Relaxed surfaces of Hf12Ti8Ga5Sb9Be2 (P-62m)

Miller indices refer to the conventional cell with roughly a = 8.2 Å, c = 11.1 Å. A slab's termination, or an adsorbate's site, needn't be the most stable one. Unless it was free, the lattice is the bulk crystal's, which may come from another functional.

A (10-10) slab (4 Be, 10 Ga, 24 Hf, 18 Sb and 16 Ti atoms), relaxed in PBEsol:
72
Lattice="8.2532 0 0 0 11.0811 0 0 0 27.8356" pbc="T T F"
Sb 5.943 5.541 7.318
Sb 2.338 2.812 7.381
Sb 2.338 8.269 7.381
Ga 5.759 0 7.835
Ti 0.004 4.157 8.146
Ti 0.004 6.924 8.146
Ti 8.214 1.322 8.212
Ti 8.214 9.759 8.212
Hf 2.756 0 8.279
Hf 5.244 2.87 8.367
Hf 5.244 8.211 8.367
Hf 3.096 5.541 8.47
Ga 4.169 1.308 10.167
Ga 4.169 9.773 10.167
Hf 1.984 2.791 10.334
Be 4.134 4.14 10.262
Hf 6.203 5.541 10.303
Be 4.134 6.941 10.262
Hf 1.984 8.29 10.334
Ga 0.987 0 10.436
Sb 7.361 2.772 10.416
Sb 0.896 5.541 10.388
Sb 7.361 8.309 10.416
Hf 6.476 0 10.591
Hf 3.142 5.541 12.116
Hf 5.148 2.783 12.178
Hf 5.148 8.298 12.178
Hf 3.104 0 12.255
Ti 8.25 1.339 12.749
Ti 0.012 4.162 12.749
Ti 0.012 6.919 12.749
Ti 8.25 9.742 12.749
Ga 5.743 0 13.228
Sb 2.472 2.72 13.181
Sb 5.8 5.541 13.181
Sb 2.472 8.361 13.181
Ga 1.617 0 14.608
Sb 6.599 2.72 14.654
Sb 1.674 5.541 14.654
Sb 6.599 8.361 14.654
Ti 4.123 1.339 15.087
Ti 4.139 4.162 15.087
Ti 4.139 6.919 15.087
Ti 4.123 9.742 15.087
Hf 7.231 0 15.581
Hf 1.022 2.783 15.658
Hf 7.268 5.541 15.72
Hf 1.022 8.298 15.658
Hf 2.349 0 17.245
Ga 5.114 0 17.4
Sb 3.235 2.772 17.42
Sb 5.023 5.541 17.448
Sb 3.235 8.309 17.42
Hf 6.11 2.791 17.501
Hf 2.076 5.541 17.533
Hf 6.11 8.29 17.501
Be 0.008 4.14 17.574
Be 0.008 6.941 17.574
Ga 0.042 1.308 17.668
Ga 0.042 9.773 17.668
Hf 7.223 5.541 19.365
Hf 1.117 2.87 19.469
Hf 1.117 8.211 19.469
Hf 6.882 0 19.556
Ti 4.087 1.322 19.623
Ti 4.087 9.759 19.623
Ti 4.13 4.157 19.689
Ti 4.13 6.924 19.689
Ga 1.633 0 20.001
Sb 6.464 2.812 20.455
Sb 1.816 5.541 20.518
Sb 6.464 8.269 20.455

A (0001) slab (2 Be, 5 Ga, 12 Hf, 9 Sb and 8 Ti atoms), relaxed in PBEsol with the first 18 atoms held:
36
Lattice="8.2532 0 0 -4.1266 7.1475 0 0 0 24.6855" pbc="T T F"
Hf 2.093 0 10.312
Sb 4.978 0 10.312
Hf -1.046 1.812 10.312
Sb 1.637 2.836 10.312
Sb -2.489 4.311 10.312
Hf 3.08 5.335 10.312
Be 0 0 11.651
Ti 4.127 2.382 11.693
Ti 0 4.765 11.693
Hf 6.129 0 13.027
Hf 1.062 1.84 13.027
Hf -3.064 5.308 13.027
Sb 3.284 0 13.124
Sb -1.642 2.844 13.124
Sb 2.485 4.303 13.124
Ga 0 0 14.546
Ti 4.127 2.382 14.52
Ti 0 4.765 14.52
Sb 3.311 0 7.412
Sb -1.655 2.867 7.412
Sb 2.471 4.28 7.412
Hf 6.315 0 7.73
Hf 0.969 1.679 7.73
Hf -3.157 5.469 7.73
Ti 4.127 2.382 8.85
Ti 0 4.765 8.85
Be 0 0 9.117
Hf 2.297 0 15.824
Hf -1.149 1.99 15.824
Hf 2.978 5.158 15.824
Ga 5.057 0 15.885
Ga 1.598 2.768 15.885
Ga -2.528 4.379 15.885
Ti 4.127 2.382 16.942
Ti 0 4.765 16.942
Ga 0 0 17.419

A (11-20) slab (6 Be, 15 Ga, 36 Hf, 27 Sb and 24 Ti atoms), relaxed in PBEsol with the first 40 atoms held:
108
Lattice="11.0811 0 0 0 14.2949 0 0 0 27.6817" pbc="T T F"
Hf 2.826 7.147 11.627
Hf 8.255 7.147 11.627
Hf 5.541 0 11.717
Hf 0 0 11.928
Sb 2.728 4.303 12.109
Sb 8.353 4.303 12.109
Sb 2.728 9.992 12.109
Sb 8.353 9.992 12.109
Hf 0 5.152 12.599
Hf 0 9.143 12.599
Hf 5.541 5.335 12.705
Hf 5.541 8.96 12.705
Sb 2.728 0 12.908
Sb 8.353 0 12.908
Ti 1.333 2.382 13.751
Ti 4.159 2.382 13.751
Ti 6.922 2.382 13.751
Ti 9.748 2.382 13.751
Ga 1.307 7.147 13.751
Be 4.202 7.147 13.751
Be 6.879 7.147 13.751
Ga 9.775 7.147 13.751
Ti 1.333 11.912 13.751
Ti 4.159 11.912 13.751
Ti 6.922 11.912 13.751
Ti 9.748 11.912 13.751
Sb 5.541 0 14.603
Ga 0 0 14.709
Hf 2.826 5.308 14.813
Hf 8.255 5.308 14.813
Hf 2.826 8.987 14.813
Hf 8.255 8.987 14.813
Ga 0 4.403 15.335
Ga 0 9.892 15.335
Sb 5.541 4.311 15.388
Sb 5.541 9.984 15.388
Hf 2.826 0 15.753
Hf 8.255 0 15.753
Hf 5.541 7.147 15.843
Hf 0 7.147 16.055
Hf 3.059 0 7.661
Hf 8.022 0 7.661
Sb 2.807 2.956 7.883
Sb 8.274 2.956 7.883
Sb 2.807 11.339 7.883
Sb 8.274 11.339 7.883
Hf 5.541 2.01 8.593
Hf 0 2.262 8.604
Hf 0 12.033 8.604
Hf 5.541 12.285 8.593
Sb 2.309 7.147 8.745
Sb 8.773 7.147 8.745
Ga 1.21 0 9.437
Ga 9.872 0 9.437
Be 4.415 0 9.586
Be 6.666 0 9.586
Ti 1.366 4.659 9.729
Ti 4.138 4.708 9.691
Ti 6.944 4.708 9.691
Ti 9.715 4.659 9.729
Ti 1.366 9.636 9.729
Ti 4.138 9.587 9.691
Ti 6.944 9.587 9.691
Ti 9.715 9.636 9.729
Sb 5.541 7.147 10.257
Ga 0 7.147 10.486
Hf 2.82 1.78 10.631
Hf 8.261 1.78 10.631
Hf 2.82 12.515 10.631
Hf 8.261 12.515 10.631
Ga 0 2.723 11.277
Sb 5.541 2.83 11.283
Sb 5.541 11.465 11.283
Ga 0 11.572 11.277
Sb 2.739 2.829 16.202
Sb 8.342 2.829 16.202
Sb 2.739 11.466 16.202
Sb 8.342 11.466 16.202
Hf 0 1.892 16.692
Hf 0 12.403 16.692
Hf 5.541 1.689 16.962
Hf 5.541 12.605 16.962
Sb 2.726 7.147 17.22
Sb 8.355 7.147 17.22
Ti 1.305 4.665 17.781
Ti 4.173 4.725 17.822
Ti 6.908 4.725 17.822
Ti 9.776 4.665 17.781
Ti 1.305 9.63 17.781
Ti 4.173 9.57 17.822
Ti 6.908 9.57 17.822
Ti 9.776 9.63 17.781
Ga 1.486 0 18.026
Be 3.856 0 18.022
Be 7.225 0 18.022
Ga 9.595 0 18.026
Ga 0 7.147 18.759
Sb 5.541 7.147 18.815
Hf 2.805 2.151 18.943
Hf 8.276 2.151 18.943
Hf 2.805 12.144 18.943
Hf 8.276 12.144 18.943
Ga 0 2.802 19.405
Ga 0 11.492 19.405
Hf 5.541 0 19.711
Sb 5.541 2.994 19.654
Sb 5.541 11.301 19.654
Hf 0 0 20.095

A (20-21) slab (6 Be, 15 Ga, 36 Hf, 27 Sb and 24 Ti atoms), relaxed in PBEsol with the first 46 atoms held:
108
Lattice="8.2532 0 0 4.1266 23.2863 0 0 0 27.2009" pbc="T T F"
Ga 4.127 7.109 11.499
Ti 8.253 15.671 11.757
Sb 10.738 17.175 11.757
Hf 3.08 2.523 11.924
Hf 6.431 8.352 11.9
Ga 9.211 8.352 11.9
Hf 3.08 14.182 11.876
Ti 8.253 1.034 12.043
Sb 6.611 22.816 12.043
Ga 4.127 9.596 12.301
Ti 8.253 18.362 12.625
Sb 7.411 10.949 12.737
Hf 5.189 16.774 12.683
Ga 5.711 19.741 12.689
Hf 5.189 5.098 12.783
Hf 2.002 11.042 12.767
Sb 5.764 2.209 12.898
Ti 8.253 3.662 12.891
Be 4.127 12.351 13.19
Hf 11.228 19.511 13.402
Ti 8.253 20.898 13.443
Sb 10.738 22.368 13.432
Hf 6.219 13.626 13.6
Sb 9.105 13.626 13.6
Sb 2.485 4.883 13.769
Ti 8.253 6.353 13.758
Hf 2.975 7.74 13.799
Be 4.127 14.9 14.011
Ti 4.127 0.302 14.31
Sb 1.637 1.756 14.302
Hf 10.255 16.209 14.434
Hf 5.189 22.153 14.417
Ga 5.711 7.51 14.511
Hf 5.189 10.477 14.518
Sb 7.411 16.302 14.464
Ti 8.253 8.889 14.576
Ga 4.127 17.655 14.9
Ti 4.127 2.931 15.158
Sb 6.611 4.435 15.158
Hf 7.207 1.442 15.277
Hf 3.08 13.069 15.325
Hf 6.431 18.899 15.301
Ga 9.211 18.899 15.301
Sb 2.485 10.076 15.444
Ti 8.253 11.58 15.444
Ga 4.127 20.142 15.702
Sb 5.911 4.091 7.363
Ti 8.257 2.572 7.788
Hf 5.187 1.314 7.858
Sb 2.39 6.661 8.227
Hf 3.06 3.757 8.481
Ti 8.308 5.072 8.532
Ga 8.334 22.193 8.559
Sb 7.489 0.208 9.24
Hf 5.204 6.282 9.229
Hf 2.19 0.541 9.343
Ga 5.854 9.183 9.317
Ti 8.246 7.757 9.39
Be 4.121 1.984 9.829
Hf 2.889 8.98 9.994
Sb 2.347 11.922 9.964
Hf 6.282 3.087 10.178
Ti 8.24 10.263 10.197
Sb 0.901 3.046 10.277
Sb 6.72 17.726 10.345
Hf 7.149 20.56 10.436
Be 4.146 4.382 10.585
Ti 4.237 19.076 10.605
Sb 5.862 14.426 10.784
Hf 1.993 5.675 11.023
Hf 5.182 11.579 10.968
Ti 8.237 13 11.042
Hf 9.299 23.272 10.994
Sb 7.381 5.729 11.097
Ga 9.866 20.392 11.101
Ti 4.197 21.593 11.298
Ti 4.114 5.613 15.91
Ga 1.599 6.979 15.987
Sb 7.381 21.518 16.108
Ti 8.235 14.245 16.164
Hf 5.182 15.668 16.235
Hf 10.25 21.561 16.177
Hf 1.026 4.005 16.274
Sb 5.863 12.819 16.418
Be 4.146 22.892 16.623
Ti 4.122 8.085 16.75
Sb 6.664 9.482 16.816
Sb 5.049 0.871 16.927
Hf 7.284 6.68 16.856
Hf 2.173 0.862 16.999
Ti 8.232 16.987 17.004
Sb 10.599 15.328 17.235
Hf 11.144 18.269 17.21
Be 8.259 1.923 17.372
Ti 8.244 19.49 17.808
Hf 6.349 3.374 17.862
Sb 3.439 3.586 17.907
Ga 5.843 18.083 17.884
Hf 5.189 21.001 17.978
Hf 2.15 6.094 18.4
Ga 5.027 6.203 18.401
Hf 7.187 0.179 18.743
Ti 8.27 22.182 18.686
Sb 10.62 20.582 18.976
Ga 7.94 5.248 19.084
Hf 0.979 2.848 19.285
Ti 4.205 1.374 19.445
Sb 1.765 -0.001 19.825
